Relaxed point defects in MgTiO3 (R-3)

Each is one defect in a periodic cell, named by the atoms that it adds and removes. Nearby atoms may have rearranged, and its site needn't be the most stable one. Unless it was free, the lattice is the bulk crystal's, which may come from another functional.

O in place of one Mg atom (Mg15O49Ti16, charge -3, atomic moments summing to 0.9 μB), loosely relaxed in r2SCAN:
80
Lattice="-5.0537 -8.7533 0 -10.1075 0 0 -5.0537 -2.9178 -9.2536" pbc="T T T"
Mg -15.181 -8.773 -8.972
Mg -10.118 -8.781 -8.926
Mg -7.545 -4.347 -8.896
Mg -12.744 -4.333 -8.803
O -11.64 -2.665 -8.217
O -14.188 -10.296 -8.062
O -11.965 -8.801 -8.087
O -14.334 -7.166 -8.068
O -6.662 -5.972 -8.064
O -14.655 -4.538 -8.119
O -9.115 -10.297 -8.031
O -16.998 -8.839 -8.048
O -9.303 -7.141 -8.026
O -11.68 -5.903 -8.003
O -9.402 -4.477 -8.029
O -6.732 -2.733 -7.995
Ti -12.671 -7.313 -7.22
Ti -7.61 -7.341 -7.208
Ti -10.11 -2.928 -7.242
Ti -4.986 -2.905 -6.954
Ti -17.719 -10.284 -6.662
Ti -12.665 -10.246 -6.671
Ti -15.185 -5.824 -6.69
Ti -10.115 -5.852 -6.58
O -13.159 -3.466 -6.628
O -11.059 -10.251 -5.902
O -5.768 -4.34 -5.852
O -16.014 -10.409 -5.823
O -13.38 -8.67 -5.834
O -8.275 -8.619 -5.826
O -16.164 -7.221 -5.829
O -11.092 -7.24 -5.797
O -13.52 -6.054 -5.813
O -8.426 -5.964 -5.794
O -10.784 -4.314 -5.787
O -8.577 -2.843 -5.801
O -3.845 -2.228 -5.403
Mg -10.081 -8.884 -4.865
Mg -15.19 -8.758 -4.913
Mg -12.739 -4.354 -4.901
Mg -7.5 -4.319 -4.864
Mg -12.645 -7.318 -4.335
Mg -7.597 -7.285 -4.337
Mg -10.117 -2.928 -4.325
O -11.671 -8.834 -3.385
O -6.614 -8.829 -3.41
O -14.475 -7.393 -3.397
O -9.41 -7.352 -3.412
O -11.795 -5.688 -3.433
O -6.757 -5.671 -3.413
O -4.01 -4.574 -3.383
O -9.154 -4.456 -3.394
O -11.962 -2.999 -3.426
O -7.021 -3.006 -3.35
O -9.292 -1.293 -3.391
O -4.2 -1.141 -3.275
Ti -10.13 -5.845 -2.614
Ti -5.073 -5.816 -2.61
Ti -7.577 -1.471 -2.575
Ti -2.556 -1.458 -2.591
Ti -15.169 -8.751 -1.99
Ti -12.678 -4.382 -2.007
Ti -7.606 -4.344 -1.979
Ti -10.099 -8.762 -1.948
O -10.834 -7.172 -1.211
O -5.766 -7.215 -1.177
O -8.579 -5.757 -1.189
O -13.638 -5.75 -1.15
O -10.976 -4.539 -1.199
O -5.91 -4.536 -1.181
O -3.25 -2.845 -1.183
O -11.126 -1.374 -1.202
O -6.059 -1.372 -1.162
O -13.511 -8.916 -1.149
O -8.429 -8.903 -1.102
O -8.304 -2.838 -1.124
Mg -12.649 -7.282 -0.292
Mg -7.571 -7.287 -0.258
Mg -10.161 -2.93 -0.295
Mg -5.08 -2.911 -0.247

Mg in place of one O atom (Mg17O47Ti16, charge -1, atomic moments summing to 0.9 μB), loosely relaxed in r2SCAN:
80
Lattice="-5.0537 -8.7533 0 -10.1075 0 0 -5.0537 -2.9178 -9.2536" pbc="T T T"
Mg -15.13 -8.768 -9.035
Mg -10.11 -8.759 -9.017
Mg -12.632 -4.393 -9.001
Mg -7.568 -4.381 -8.779
O -16.984 -8.777 -8.315
O -9.142 -10.326 -8.159
O -11.741 -2.774 -8.172
O -11.912 -8.837 -8.061
O -14.327 -7.163 -8.069
O -11.665 -5.922 -8.072
O -14.192 -10.255 -8.029
O -9.304 -7.166 -8.044
O -6.561 -5.905 -8.011
O -14.399 -4.473 -8.026
O -9.418 -4.478 -8.04
O -6.76 -2.734 -8.001
Ti -12.633 -7.307 -7.259
Ti -7.628 -7.375 -7.207
Ti -5.031 -2.962 -7.218
Ti -10.089 -2.927 -7.237
Ti -17.66 -10.137 -7.117
Ti -15.199 -5.883 -6.669
Ti -12.627 -10.236 -6.631
Ti -10.113 -5.844 -6.638
O -16.106 -10.383 -5.856
O -10.94 -10.379 -5.806
O -13.339 -8.69 -5.831
O -8.271 -8.727 -5.807
O -16.158 -7.27 -5.832
O -11.117 -7.216 -5.824
O -13.497 -6.049 -5.843
O -8.435 -5.986 -5.833
O -10.846 -4.304 -5.832
O -5.71 -4.287 -5.816
O -8.59 -2.852 -5.81
Mg -15.142 -8.784 -4.953
Mg -10.143 -8.74 -4.964
Mg -12.66 -4.472 -4.957
Mg -7.593 -4.395 -4.925
Mg -12.675 -1.515 -4.676
Mg -12.663 -7.326 -4.373
Mg -7.575 -7.283 -4.343
Mg -10.109 -2.992 -4.321
Mg -5.159 -2.945 -4.307
O -11.69 -8.854 -3.453
O -14.493 -7.405 -3.457
O -9.391 -7.429 -3.467
O -11.811 -5.701 -3.467
O -6.748 -5.672 -3.461
O -4.088 -4.459 -3.474
O -11.991 -2.98 -3.473
O -9.309 -1.33 -3.451
O -4.185 -1.346 -3.5
O -6.667 -8.923 -3.445
O -9.123 -4.502 -3.438
O -6.936 -3.017 -3.445
Ti -10.122 -5.902 -2.64
Ti -5.06 -5.839 -2.649
Ti -7.613 -1.461 -2.64
Ti -2.612 -1.422 -2.217
Ti -15.211 -8.77 -2.052
Ti -10.066 -8.836 -2.085
Ti -12.607 -4.377 -2.087
Ti -7.602 -4.393 -2.025
O -13.496 -8.943 -1.251
O -10.776 -7.202 -1.279
O -13.64 -5.758 -1.283
O -10.928 -4.522 -1.274
O -5.779 -7.223 -1.236
O -8.55 -5.777 -1.214
O -5.902 -4.545 -1.231
O -8.299 -2.857 -1.211
O -6.042 -1.424 -1.249
O -3.24 -2.88 -1.122
O -11.062 -1.369 -1.096
O -8.436 -8.891 -1.017
Mg -12.605 -7.296 -0.557
Mg -10.108 -2.945 -0.269
Mg -5.079 -2.942 -0.265
Mg -7.571 -7.278 -0.239
